Relaxed structures from a DFT study of the asymmetric 52.2° grain boundary (5 -11 3)/(-5 -9 7) (Σ31) in CsCl-type NiAl

They can include metastable forms and reference structures, such as a clean host or a free molecule. Learned potentials proposed many of the starting structures, and made any amorphous part.

A form of the boundary (127 Al and 127 Ni atoms), relaxed in r2SCAN:
254
Lattice="7.0148 0 0.004 1.1691 14.5555 -0.0072 -2.9909 -3.5328 29.7895" pbc="T T T"
Al 0 0 0
Al 4.726 9.153 0.117
Ni 5.771 4.633 0.304
Ni 3.515 13.815 0.278
Ni 7.09 8.414 0.522
Al 1.137 3.913 0.609
Al 5.853 12.994 0.597
Al 2.399 7.697 0.857
Ni 1.22 12.256 0.895
Ni 3.469 3.18 0.999
Al 3.572 11.493 1.23
Al 5.787 2.379 1.267
Ni 4.655 6.895 1.429
Ni 1.134 1.639 1.522
Ni 5.925 10.718 1.584
Al 7.02 6.203 1.699
Al 3.475 0.881 1.872
Al 1.257 10.026 1.912
Ni 5.803 0.065 2.128
Ni 2.325 5.517 2.161
Ni 3.622 9.198 2.337
Al 2.327 13.905 2.433
Al 4.621 4.711 2.568
Al 5.945 8.535 2.684
Ni 4.665 13.156 2.733
Ni 6.991 3.967 2.803
Ni 1.273 7.823 3.03
Al 6.999 12.352 3.072
Al 2.323 3.225 3.177
Ni 2.344 11.671 3.35
Ni 4.62 2.441 3.504
Al -0.031 1.633 3.646
Al 4.77 10.91 3.739
Ni 5.854 6.372 3.816
Al 3.493 7.012 3.817
Ni 2.319 0.886 4.06
Ni 7.111 10.161 4.131
Al 4.601 0.077 4.347
Al 1.143 5.491 4.389
Al 2.437 9.532 4.375
Ni 1.068 13.886 4.523
Ni 4.917 8.751 4.832
Al 3.546 13.133 4.859
Ni 3.444 4.741 5.004
Al 5.841 3.95 5.068
Ni 1.18 2.942 5.258
Al 0.265 8.003 5.258
Ni 5.913 12.432 5.386
Al 1.306 11.75 5.607
Ni 5.789 1.558 5.656
Al 3.547 2.365 5.841
Ni 3.811 10.848 5.942
Al 1.047 0.603 6.133
Ni 6.401 6.024 6.101
Al 3.257 8.435 6.502
Al 6.306 10.31 6.534
Ni 1.955 6.397 6.585
Ni 3.356 -0.031 6.662
Al 0.788 4.339 7.068
Al 4.313 6.059 7.246
Ni 5.57 8.153 7.231
Al 5.702 -0.289 7.267
Al 3.153 12.583 7.392
Ni 1.92 10.321 7.54
Ni -0.119 2.17 7.553
Ni 3.136 4.033 7.689
Al 0.861 8.124 7.929
Ni 5.493 12.277 7.949
Al 2.125 1.891 8.17
Ni 4.493 1.676 8.383
Ni 6.69 6.04 8.448
Al 4.3 10.133 8.352
Ni 0.848 -0.192 8.536
Al 5.502 3.872 8.518
Al 0.833 12.12 8.74
Ni 3.201 7.927 8.77
Al 2.046 5.806 9.041
Ni 6.688 9.985 9.003
Al 3.245 -0.397 9.191
Ni 0.858 3.68 9.431
Al 5.523 7.819 9.575
Ni 3.182 11.965 9.677
Al -0.376 1.532 9.769
Ni 4.372 5.621 9.81
Ni 5.535 -0.639 9.914
Al 1.999 9.768 9.948
Al 3.241 3.436 10.104
Ni 0.869 7.585 10.336
Al 5.537 11.752 10.361
Ni 1.969 1.306 10.553
Al -0.317 5.444 10.724
Ni 4.341 9.604 10.766
Al 0.827 -0.83 10.892
Ni 5.525 3.323 11.026
Al 3.199 7.406 11.141
Al 4.355 1.138 11.228
Ni 0.853 11.556 11.194
Ni 2.041 5.212 11.433
Al 6.693 9.415 11.531
Ni 3.203 -1.011 11.629
Al 0.846 3.098 11.818
Ni 5.538 7.255 11.95
Al 3.183 11.378 12.043
Ni -0.353 0.953 12.16
Al 4.354 5.084 12.254
Al 5.521 -1.209 12.431
Ni 1.997 9.198 12.37
Ni 3.197 2.897 12.53
Al 0.864 7.037 12.728
Ni 5.542 11.197 12.797
Al 2.016 0.75 12.937
Ni -0.326 4.89 13.094
Al 4.351 9.04 13.173
Ni 0.825 -1.399 13.311
Al 5.514 2.733 13.411
Ni 3.189 6.869 13.538
Al 0.849 10.996 13.635
Ni 4.366 0.573 13.697
Al 2.031 4.689 13.85
Ni -0.315 8.843 13.962
Al 3.191 -1.584 14.065
Ni 0.845 2.534 14.214
Al 5.527 6.687 14.323
Ni 3.182 10.817 14.449
Al -0.326 0.381 14.565
Ni 4.358 4.533 14.673
Al 2.016 8.654 14.802
Ni -0.318 12.781 14.887
Al 3.194 2.352 14.987
Ni 0.852 6.474 15.117
Al 5.536 10.626 15.224
Ni 2.029 0.19 15.34
Al -0.317 4.319 15.466
Ni 4.365 8.473 15.576
Al 2.019 12.591 15.724
Ni 5.525 2.163 15.827
Al 3.179 6.318 15.94
Ni 0.844 10.434 16.092
Al 4.361 0.011 16.154
Ni 2.021 4.137 16.252
Al -0.303 8.274 16.378
Ni 4.385 12.406 16.478
Al 0.859 1.967 16.617
Ni 5.536 6.117 16.695
Al 3.195 10.257 16.852
Ni -0.331 -0.19 16.992
Al 4.346 3.97 17.062
Ni 2.013 8.11 17.259
Ni 3.213 1.808 17.419
Al -0.311 12.216 17.358
Al 0.856 5.922 17.535
Ni 5.563 10.054 17.63
Al 2.027 -0.372 17.747
Ni -0.328 3.752 17.839
Al 4.364 7.909 17.972
Ni 2.007 12.018 18.16
Al -1.483 1.592 18.258
Ni 3.169 5.795 18.356
Ni 4.357 -0.549 18.596
Al 2.011 3.6 18.648
Al 0.856 9.869 18.562
Ni -0.315 7.684 18.763
Al 4.383 11.837 18.897
Ni 0.869 1.403 19.023
Al 5.527 5.562 19.065
Ni 3.241 9.701 19.237
Al -0.327 -0.745 19.428
Ni 4.341 3.422 19.454
Al 1.969 7.57 19.685
Al 3.211 1.238 19.842
Ni -0.325 11.646 19.875
Ni 0.838 5.386 19.98
Al 5.586 9.474 20.021
Ni 2.029 -0.958 20.112
Al -0.312 3.188 20.214
Ni 4.352 7.326 20.358
Al 1.965 11.403 20.598
Al 3.164 5.201 20.749
Ni -1.478 1.021 20.786
Al 4.377 -1.113 21.049
Ni 2.009 3.08 21.02
Ni -1.48 4.967 21.341
Al -0.292 7.135 21.272
Ni 4.362 11.199 21.254
Al 0.911 0.873 21.437
Ni 0.717 9.331 21.407
Al 3.086 9.116 21.619
Ni -0.283 -1.27 21.84
Al 4.349 2.883 21.861
Ni 2.074 6.974 22.101
Ni 3.29 0.685 22.249
Ni 5.329 8.837 22.236
Al 2.057 -1.576 22.397
Al 0.897 4.948 22.543
Al -0.492 11.296 22.522
Ni -0.36 2.854 22.559
Al 4.422 6.668 22.721
Ni 1.855 11.037 23.127
Ni 3.255 4.61 23.204
Al -1.096 0.697 23.255
Al 1.953 2.571 23.287
Ni -1.191 4.982 23.688
Al 4.163 10.403 23.656
Ni 1.399 0.158 23.848
Al 1.663 8.641 23.948
Ni -0.579 9.449 24.133
Al 3.904 -0.743 24.183
Ni -0.703 -1.425 24.404
Al 4.945 3.004 24.531
Ni 4.031 8.065 24.531
Al -0.63 7.057 24.721
Ni 1.766 6.265 24.786
Al 1.665 -2.126 24.931
Ni 0.293 2.255 24.958
Ni 4.142 -2.88 25.266
Al 2.773 1.475 25.415
Al 4.067 5.516 25.4
Al 0.609 10.93 25.442
Ni -1.901 0.845 25.658
Ni 2.891 10.121 25.729
Al 1.717 3.994 25.972
Ni -0.644 4.635 25.973
Al 0.44 0.097 26.05
Al 5.241 9.374 26.144
Ni 0.59 8.566 26.285
Ni 2.867 -0.664 26.44
Al 2.887 7.782 26.612
Al -1.789 -1.345 26.717
Ni 3.937 3.183 26.759
Ni -1.781 7.04 26.987
Ni 0.546 -2.149 27.056
Al -0.735 2.472 27.105
Al 0.589 6.296 27.221
Al 2.883 -2.899 27.357
Ni 1.588 1.809 27.453
Ni 2.885 5.49 27.628
Ni -0.593 10.942 27.661
Al 3.954 0.98 27.877
Al 1.735 10.126 27.917
Al -1.81 4.804 28.09
Ni -0.715 0.288 28.205
Ni 4.076 9.368 28.267
Ni 0.555 4.112 28.361
Al -0.576 8.627 28.523
Al 1.639 -0.486 28.559
Ni 1.741 7.826 28.791
Ni 3.99 -1.249 28.894
Al 2.812 3.31 28.932
Al -0.643 -1.987 29.193
Al 4.073 7.093 29.18
Ni -1.879 2.593 29.267
Ni 1.696 -2.809 29.511
Ni -0.561 6.374 29.486
Al 0.485 1.854 29.672

A form of the boundary (137 Al and 137 Ni atoms), relaxed in r2SCAN:
274
Lattice="7.0148 0 0.0012 1.1691 14.5555 -0.0014 -0.7196 -7.0566 32.1432" pbc="T T T"
Al 4.092 7.278 0
Ni 2.986 11.846 0.048
Al 0.542 1.943 0.281
Ni 6.412 6.539 0.372
Al 5.323 11.102 0.385
Ni 2.896 1.191 0.603
Al 1.713 5.778 0.74
Ni 7.663 10.337 0.744
Al 5.258 0.435 0.926
Ni 4.039 5.052 1.109
Al 2.976 9.598 1.079
Ni 1.773 14.23 1.27
Al 6.381 4.296 1.458
Ni 5.305 8.842 1.464
Al 4.12 13.474 1.568
Ni 1.702 3.544 1.808
Al 7.609 8.091 1.834
Ni 6.489 12.714 1.888
Al 4.057 2.808 2.143
Ni 2.924 7.345 2.187
Al 1.814 11.956 2.21
Ni 6.405 2.053 2.477
Ni 4.166 11.183 2.543
Al 5.247 6.612 2.589
Al 1.729 1.293 2.793
Al 6.496 10.446 2.903
Ni 0.535 5.859 2.977
Ni 4.079 0.55 3.105
Ni 1.818 9.665 3.234
Al 2.882 5.116 3.313
Al 6.434 -0.195 3.432
Al 4.123 8.926 3.627
Ni 5.238 4.421 3.715
Ni 2.933 13.588 3.736
Al 0.528 3.632 4.028
Al 5.308 12.839 4.011
Ni 6.436 8.177 4.067
Ni 2.867 2.868 4.336
Al 1.765 7.431 4.365
Ni 7.669 12.118 4.351
Al 5.248 2.14 4.655
Al 2.924 11.27 4.677
Ni 4.075 6.701 4.811
Ni 0.549 1.398 5.02
Ni 5.281 10.556 5.003
Al 2.904 0.625 5.298
Al 6.372 5.981 5.363
Al 7.677 9.864 5.371
Ni 1.659 5.174 5.518
Ni 5.31 -0.095 5.648
Ni 2.947 9.055 5.776
Al 4.045 4.404 5.858
Al 0.605 -0.849 5.98
Ni 4.035 12.838 6.011
Al 5.24 8.397 6.226
Ni 6.415 3.665 6.317
Al 6.48 12.148 6.404
Ni 0.725 7.711 6.479
Al 1.783 2.882 6.574
Ni 4.275 2.025 6.854
Ni 1.811 11.502 6.909
Al 2.884 6.685 6.997
Al 4.191 10.775 7.151
Al 6.712 1.377 7.423
Ni 6.729 9.94 7.52
Al 3.87 -0.366 7.586
Ni 4.918 5.501 7.852
Al 0.426 5.292 7.998
Al 2.194 9.407 8.1
Ni 6.164 -0.912 8.155
Ni 6.08 7.527 8.161
Al 3.62 3.581 8.446
Ni 2.446 1.343 8.574
Al 1.465 -1.059 8.751
Ni 1.398 7.341 8.841
Ni 6.024 3.319 8.919
Al 5.998 11.716 8.903
Ni 4.823 9.517 9.088
Al 4.83 1.203 9.416
Al 3.847 7.344 9.385
Ni 1.324 11.439 9.439
Ni 2.514 5.278 9.689
Al 1.299 3.117 9.783
Al 7.173 9.269 9.849
Ni 3.679 -0.956 9.902
Ni 0.207 0.911 9.906
Al 3.685 11.31 10.199
Al 4.924 5.048 10.352
Ni 6.119 7.161 10.427
Al 6.058 -1.197 10.616
Ni 2.572 9.155 10.558
Ni 3.641 2.958 10.761
Al 2.452 0.794 10.994
Ni 7.237 4.863 11.101
Al 1.448 7.01 11.13
Ni 6.068 11.127 11.166
Ni 1.374 -1.418 11.324
Al 6.053 2.709 11.39
Al 4.898 8.969 11.478
Ni 4.809 0.593 11.817
Ni 3.804 6.775 11.799
Al 1.403 10.954 11.83
Al 2.54 4.69 12.075
Al 3.693 -1.59 12.255
Ni 1.335 2.563 12.281
Ni 7.265 8.803 12.293
Al 0.166 0.386 12.559
Ni 3.746 10.779 12.647
Al 6.129 6.605 12.673
Ni 4.915 4.458 12.789
Ni 6.047 -1.788 13.041
Al 2.605 8.61 13.047
Al 3.67 2.354 13.137
Ni 2.474 0.206 13.43
Ni 1.466 6.449 13.487
Al 6.073 10.59 13.511
Al 7.24 4.304 13.62
Al 1.367 -1.969 13.808
Ni 6.023 2.157 13.825
Ni 4.94 8.409 13.886
Al 4.839 0.019 14.247
Al 3.79 6.248 14.198
Ni 1.408 10.412 14.258
Ni 2.542 4.131 14.507
Ni 3.694 -2.146 14.673
Al 1.337 1.983 14.708
Al 7.288 8.237 14.694
Ni 0.17 -0.18 15.008
Ni 6.135 6.057 15.031
Al 3.747 10.216 15.065
Al 4.913 3.922 15.226
Al 6.049 -2.345 15.462
Ni 3.668 1.821 15.547
Ni 2.625 8.043 15.484
Al 2.508 -0.351 15.857
Al 1.441 5.894 15.859
Ni 6.087 10.032 15.908
Ni 0.227 3.748 16.071
Ni 1.383 -2.537 16.235
Al 6.028 1.601 16.283
Al 4.962 7.846 16.285
Ni 3.802 5.674 16.595
Ni 4.845 -0.547 16.659
Al 1.42 9.84 16.681
Al 2.557 3.574 16.917
Al 3.723 -2.721 17.078
Ni 1.334 1.439 17.112
Ni 7.3 7.675 17.134
Al 0.182 -0.741 17.448
Al 6.133 5.513 17.434
Ni 3.776 9.641 17.47
Ni 4.928 3.364 17.635
Ni 6.062 -2.917 17.884
Al 3.68 1.247 17.944
Al 2.63 7.476 17.895
Ni 2.53 -0.914 18.257
Ni 1.447 5.338 18.318
Al 6.102 9.464 18.334
Al 0.23 3.192 18.522
Al 1.396 -3.094 18.631
Ni 6.004 1.046 18.656
Ni 4.996 7.289 18.712
Al 3.8 5.142 19.006
Al 4.864 -1.115 19.096
Ni 1.422 9.283 19.101
Ni 2.555 3.038 19.354
Ni 3.724 -3.283 19.496
Al 1.341 0.89 19.47
Al 7.303 7.11 19.584
Ni 0.205 -1.308 19.85
Ni 6.135 4.933 19.861
Al 3.776 9.085 19.887
Al 4.929 2.806 20.067
Al 6.067 -3.459 20.312
Ni 3.665 0.721 20.344
Ni 2.661 6.903 20.325
Al 2.572 -1.474 20.665
Al 1.417 4.787 20.753
Ni 6.096 8.913 20.818
Ni 1.402 -3.631 20.977
Al 6.022 0.485 21.012
Ni 0.232 2.633 21.042
Al 5.017 6.702 21.148
Ni 3.829 4.538 21.382
Al 1.412 8.693 21.527
Ni 4.897 -1.659 21.584
Ni 1.35 0.335 21.715
Al 2.546 2.447 21.791
Al 3.785 -3.815 21.944
Ni 7.263 6.584 22.237
Ni 3.791 8.452 22.24
Al 0.297 -1.773 22.294
Al 6.171 4.378 22.36
Ni 4.955 2.217 22.454
Ni 6.146 -3.944 22.704
Al 2.64 6.292 22.727
Al 3.623 0.151 22.757
Ni 2.646 -2.022 23.055
Al 1.472 -4.221 23.239
Ni 1.445 4.176 23.224
Ni 6.072 0.155 23.301
Al 6.005 8.555 23.392
Ni 5.024 6.153 23.568
Al 3.85 3.915 23.697
Al 5.276 -1.912 24.042
Ni 1.39 -0.032 23.982
Ni 1.306 8.407 23.988
Al 7.044 2.203 24.144
Ni 2.552 1.995 24.29
Ni 0.741 -2.444 24.623
Al 3.6 7.862 24.556
Al 0.758 6.118 24.719
Al 3.279 -3.28 24.992
Al 4.586 0.811 25.145
Ni 5.659 -4.007 25.234
Ni 3.195 5.471 25.288
Al 5.686 4.613 25.568
Al 0.99 -4.652 25.739
Ni 6.744 -0.216 25.663
Ni 1.055 3.831 25.825
Al 2.229 -0.902 25.916
Ni 3.435 -5.342 26.131
Al 6.864 8.345 26.162
Al 3.425 3.092 26.285
Ni 4.523 -1.56 26.367
Ni 2.159 7.591 26.495
Ni 5.811 2.322 26.624
Al -0.207 -2.369 26.771
Al 1.098 1.515 26.78
Al 4.566 6.87 26.845
Ni 2.188 -3.061 27.139
Ni 6.921 6.098 27.123
Ni 3.395 0.795 27.332
Al 4.546 -3.775 27.465
Al 2.222 5.356 27.488
Ni -0.199 -4.623 27.792
Al 5.705 0.065 27.778
Ni 4.603 4.628 27.807
Al 2.162 -5.344 28.132
Ni 1.033 -0.682 28.076
Al 6.941 3.864 28.114
Ni 4.536 -6.092 28.406
Ni 2.231 3.074 28.428
Al 3.347 -1.43 28.516
Al 1.036 7.69 28.71
Al 4.588 2.38 28.83
Ni 5.652 -2.17 28.908
Ni 3.391 6.945 29.037
Al 0.974 -2.95 29.24
Ni 6.935 1.637 29.166
Al 5.74 6.203 29.349
Ni 3.304 -3.688 29.599
Al 2.223 0.884 29.554
Ni 1.065 5.442 29.666
Al 5.656 -4.461 29.933
Ni 4.546 0.151 29.956
Al 3.412 4.688 29.999
Ni 0.981 -5.218 30.255
Al -0.139 -0.596 30.309
Ni 5.768 3.952 30.334
Al 3.35 -5.979 30.575
Ni 2.165 -1.346 30.678
Al 1.089 3.2 30.685
Ni 5.696 -6.734 30.872
Ni 3.431 2.443 31.033
Al 4.494 -2.102 31.064
Al 2.211 7.06 31.217
Ni -0.193 -2.842 31.399
Al 5.756 1.717 31.403
Ni 4.574 6.304 31.539
Al 2.147 -3.607 31.758
Ni 1.057 0.957 31.77
Al 6.928 5.552 31.862
Ni 4.484 -4.351 32.094
